Relaxed crystal structures

LuReMn (Imma), relaxed in r2SCAN:
{"group": "Imma", "cell": {"a": 5.133, "b": 5.362, "c": 7.562}, "sites": [["Lu", "4e", 0, 0.25, 0.6228], ["Re", "4c", 0.25, 0.25, 0.25], ["Mn", "4a", 0, 0, 0]]}

NbMn2Sb3 (P63/mcm), relaxed in r2SCAN:
{"group": "P6_3/mcm", "cell": {"a": 7.246, "c": 5.863}, "sites": [["Mn", "4d", "1/3", "2/3", 0], ["Nb", "2b", 0, 0, 0], ["Sb", "6g", 0.339, 0, 0.25]]}

VMn2Sb3 (P63/mcm), relaxed in r2SCAN:
{"group": "P6_3/mcm", "cell": {"a": 7.032, "c": 6.1}, "sites": [["Mn", "4d", "1/3", "2/3", 0], ["V", "2b", 0, 0, 0], ["Sb", "6g", 0.3292, 0, 0.25]]}

VMn2Sb3 (P6322), relaxed in r2SCAN:
{"group": "P6_322", "cell": {"a": 7.101, "c": 5.928}, "sites": [["Mn", "2b", 0, 0, 0.25], ["V", "2c", "1/3", "2/3", 0.25], ["Mn", "2d", "1/3", "2/3", 0.75], ["Sb", "6g", 0.3352, 0, 0]]}

Mn3Sn2Sb (Cmcm), relaxed in r2SCAN:
{"group": "Cmcm", "cell": {"a": 12.224, "b": 7.035, "c": 5.836}, "sites": [["Mn", "4a", 0, 0, 0], ["Mn", "8e", 0.336, 0, 0], ["Sb", "4c", 0, 0.3288, 0.25], ["Sn", "8g", 0.3313, 0.3359, 0.25]]}

Mn3Ge2As (Cmcm), relaxed in r2SCAN:
{"group": "Cmcm", "cell": {"a": 11.014, "b": 6.307, "c": 5.706}, "sites": [["Mn", "4a", 0, 0, 0], ["Mn", "8e", 0.3349, 0, 0], ["As", "4c", 0, 0.33, 0.25], ["Ge", "8g", 0.3313, 0.3367, 0.25]]}

Mn3Ge2Sb (Cmcm), relaxed in r2SCAN:
{"group": "Cmcm", "cell": {"a": 11.334, "b": 6.597, "c": 5.741}, "sites": [["Mn", "4a", 0, 0, 0], ["Mn", "8e", 0.3163, 0, 0], ["Sb", "4c", 0, 0.3423, 0.25], ["Ge", "8g", 0.3385, 0.3271, 0.25]]}

Mn3Ge2Sb (P63/mmc), relaxed in r2SCAN:
{"group": "P6_3/mmc", "cell": {"a": 3.786, "c": 17.453}, "sites": [["Mn", "2a", 0, 0, 0], ["Mn", "4e", 0, 0, 0.1583], ["Sb", "2c", "1/3", "2/3", 0.25], ["Ge", "4f", "1/3", "2/3", 0.5789]]}

Mn3GaAs2 (Cmcm), relaxed in r2SCAN:
{"group": "Cmcm", "cell": {"a": 11.002, "b": 6.166, "c": 5.849}, "sites": [["Mn", "4a", 0, 0, 0], ["Mn", "8e", 0.3217, 0, 0], ["Ga", "4c", 0, 0.3495, 0.25], ["As", "8g", 0.3424, 0.3233, 0.25]]}

Mn3Ge2Sb (P-6m2), relaxed in r2SCAN:
{"group": "P-6m2", "cell": {"a": 5.188, "c": 4.379}, "sites": [["Ge", "1a", 0, 0, 0], ["Mn", "3j", 0.4974, 0.5026, 0], ["Ge", "1d", "1/3", "2/3", 0.5], ["Sb", "1f", "2/3", "1/3", 0.5]]}

Mn3Ge2Sb (Cmcm), relaxed in r2SCAN:
{"group": "Cmcm", "cell": {"a": 3.798, "b": 19.661, "c": 5.761}, "sites": [["Mn", "4a", 0, 0, 0], ["Mn", "8f", 0, 0.3448, -0.0042], ["Ge", "4c", 0, 0.1066, 0.25], ["Ge", "4c", 0, 0.4503, 0.25], ["Sb", "4c", 0, 0.7773, 0.25]]}
